Relaxed structures: La4P2O3

In La4P2O3, every La atom was replaced by Y, Pr, Nd or Lu. Each began in the structure of La4P2O3, and the atoms and the lattice relaxed within its symmetry.

La4P2O3 (P-6m2), unstable to distortion according to a learned potential, relaxed in PBEsol (VASP):
{"group": "P-6m2", "cell": {"a": 7.499, "c": 3.929}, "sites": [["La", "1c", "1/3", "2/3", 0], ["La", "3k", 0.3217, 0.1609, 0.5], ["O", "3k", 0.2024, 0.4048, 0.5], ["P", "1a", 0, 0, 0], ["P", "1e", "2/3", "1/3", 0]]}

Lu4P2O3 (P-6m2), held on the lattice of La4P2O3, relaxed in PBEsol (VASP):
{"group": "P-6m2", "cell": {"a": 7.499, "c": 3.931}, "sites": [["Lu", "1c", "1/3", "2/3", 0], ["Lu", "3k", 0.3048, 0.1524, 0.5], ["O", "3k", 0.1978, 0.3957, 0.5], ["P", "1a", 0, 0, 0], ["P", "1e", "2/3", "1/3", 0]]}
